Relaxed surfaces of Au2K2Pd (Cmce)

Miller indices refer to the conventional cell with roughly a = 5.6 Å, b = 11.1 Å, c = 8.7 Å. A slab's termination, or an adsorbate's site, needn't be the most stable one. Unless it was free, the lattice is the bulk crystal's, which may come from another functional.

A (010) slab (8 Au, 8 K and 4 Pd atoms), relaxed in RPBE:
20
Lattice="5.654 0 0 0 8.9534 0 0 0 25.1149" pbc="T T F"
K 2.827 5.055 7.827
K 0 8.375 7.827
Au 1.414 2.238 8.902
Au 4.241 2.238 8.902
Pd 2.827 0.001 9.707
Pd 0 4.476 9.707
Au 1.414 6.715 10.462
Au 4.241 6.715 10.462
K 0 0.808 11.628
K 2.827 3.669 11.628
K 0 5.285 13.487
K 2.827 8.145 13.487
Au 1.414 2.238 14.652
Au 4.241 2.238 14.652
Pd 2.827 4.478 15.408
Pd 0 8.952 15.408
Au 1.414 6.715 16.212
Au 4.241 6.715 16.212
K 2.827 0.579 17.288
K 0 3.898 17.288

A (010) slab with H added as an adsorbate (16 Au, 1 H, 16 K and 8 Pd atoms), relaxed in RPBE with the first 20 atoms held:
41
Lattice="5.654 8.9534 0 -5.654 8.9534 0 0 0 25.1149" pbc="T T F"
K -2.827 5.055 6.577
K 2.827 5.055 6.577
K 0 8.375 6.577
K 0 17.328 6.577
Au -1.414 2.238 7.652
Au 1.414 2.238 7.652
Au -1.414 11.192 7.652
Au 1.414 11.192 7.652
Pd 0 4.476 8.457
Pd -2.827 8.954 8.457
Pd 2.827 8.954 8.457
Pd 0 13.429 8.457
Au -4.241 6.715 9.212
Au -1.414 6.715 9.212
Au 1.414 6.715 9.212
Au 4.241 6.715 9.212
K 0 0.808 10.378
K 0 9.762 10.378
K -2.827 12.622 10.378
K 2.827 12.622 10.378
K 2.827 8.171 12.226
K -0.007 5.308 12.267
K -2.827 8.159 12.275
K 0.007 14.262 12.267
Au -1.411 2.264 13.371
Au 1.414 2.26 13.382
Au -1.414 11.213 13.382
Au 1.411 11.217 13.371
Pd 2.827 4.503 14.144
Pd -5.631 8.97 14.145
Pd -0.023 8.97 14.145
Pd 2.827 13.379 14.372
Au 1.436 6.756 14.95
Au 4.218 6.756 14.95
Au -1.353 6.768 15.051
Au 1.353 15.721 15.051
H -2.827 5.587 15.653
K -2.827 9.59 16.045
K 2.827 9.596 16.012
K 0.079 3.905 16.055
K -0.079 12.858 16.055

A (010) slab with H added as an adsorbate (16 Au, 1 H, 16 K and 8 Pd atoms), relaxed in RPBE with the first 20 atoms held:
41
Lattice="5.654 8.9534 0 -5.654 8.9534 0 0 0 25.1149" pbc="T T F"
K -2.827 5.055 6.577
K 2.827 5.055 6.577
K 0 8.375 6.577
K 0 17.328 6.577
Au -1.414 2.238 7.652
Au 1.414 2.238 7.652
Au -1.414 11.192 7.652
Au 1.414 11.192 7.652
Pd 0 4.476 8.457
Pd -2.827 8.954 8.457
Pd 2.827 8.954 8.457
Pd 0 13.429 8.457
Au -4.241 6.715 9.212
Au -1.414 6.715 9.212
Au 1.414 6.715 9.212
Au 4.241 6.715 9.212
K 0 0.808 10.378
K 0 9.762 10.378
K -2.827 12.622 10.378
K 2.827 12.622 10.378
K 0 5.278 12.24
K 0 14.165 12.211
K -2.837 8.15 12.256
K 2.837 8.15 12.256
Au -1.399 2.224 13.38
Au 1.399 2.224 13.38
Au -1.424 11.147 13.451
Au 1.424 11.147 13.451
Pd -2.81 13.426 14.114
Pd 2.81 13.426 14.114
Pd 0 8.916 14.166
Pd 0 0.216 14.796
Au -1.399 15.681 14.895
Au 1.399 15.681 14.895
Au -1.422 6.689 14.954
Au 1.422 6.689 14.954
K 0 12.909 16.012
K 0 3.784 16.058
K -2.777 9.495 16.184
K 2.777 9.495 16.184
H 0 0.915 16.324

A (010) slab with CO added as an adsorbate (16 Au, 1 C, 16 K, 1 O and 8 Pd atoms), relaxed in RPBE with the first 20 atoms held:
42
Lattice="5.654 8.9534 0 -5.654 8.9534 0 0 0 25.1149" pbc="T T F"
K -2.827 5.055 6.577
K 2.827 5.055 6.577
K 0 8.375 6.577
K 0 17.328 6.577
Au -1.414 2.238 7.652
Au 1.414 2.238 7.652
Au -1.414 11.192 7.652
Au 1.414 11.192 7.652
Pd 0 4.476 8.457
Pd -2.827 8.954 8.457
Pd 2.827 8.954 8.457
Pd 0 13.429 8.457
Au -4.241 6.715 9.212
Au -1.414 6.715 9.212
Au 1.414 6.715 9.212
Au 4.241 6.715 9.212
K 0 0.808 10.378
K 0 9.762 10.378
K -2.827 12.622 10.378
K 2.827 12.622 10.378
K 0.004 5.31 12.217
K -2.836 8.221 12.197
K 2.835 8.237 12.202
K -0.005 14.246 12.226
Au -1.406 2.3 13.389
Au 1.414 11.254 13.407
Au 1.419 2.298 13.45
Au -1.425 11.289 13.505
Pd -2.823 4.552 14.072
Pd 0.012 8.994 14.06
Pd 5.622 8.971 14.083
Au -4.242 6.774 14.871
Au -1.421 6.794 14.853
Au 1.418 6.76 14.886
Au -1.408 15.639 14.881
Pd -2.85 13.241 15.001
K 2.853 9.481 15.991
K -2.822 9.553 16.105
K -0.262 4.003 16.165
K 0.285 12.94 16.197
C -2.897 12.621 16.813
O -2.117 12.252 17.651

A (010) slab (16 Au, 16 K and 8 Pd atoms), relaxed in RPBE with the first 20 atoms held:
40
Lattice="5.654 8.9534 0 -5.654 8.9534 0 0 0 25.1149" pbc="T T F"
K -2.827 5.055 6.577
K 2.827 5.055 6.577
K 0 8.375 6.577
K 0 17.328 6.577
Au -1.414 2.238 7.652
Au 1.414 2.238 7.652
Au -1.414 11.192 7.652
Au 1.414 11.192 7.652
Pd 0 4.476 8.457
Pd -2.827 8.954 8.457
Pd 2.827 8.954 8.457
Pd 0 13.429 8.457
Au -4.241 6.715 9.212
Au -1.414 6.715 9.212
Au 1.414 6.715 9.212
Au 4.241 6.715 9.212
K 0 0.808 10.378
K 0 9.762 10.378
K -2.827 12.622 10.378
K 2.827 12.622 10.378
K 0.007 5.286 12.245
K -2.826 8.147 12.24
K 2.827 8.158 12.24
K -0.005 14.241 12.244
Au -1.412 2.245 13.415
Au 1.416 2.245 13.411
Au -1.413 11.198 13.41
Au 1.414 11.199 13.414
Pd 0.002 0.009 14.168
Pd -2.826 4.486 14.161
Pd 0.001 8.963 14.169
Pd -2.825 13.429 14.187
Au -4.24 6.722 14.955
Au -1.411 6.723 14.955
Au 1.415 6.721 14.953
Au 4.241 6.722 14.953
K -0.003 3.909 16.062
K -2.826 9.537 16.059
K 2.828 9.532 16.061
K 0.004 12.862 16.062
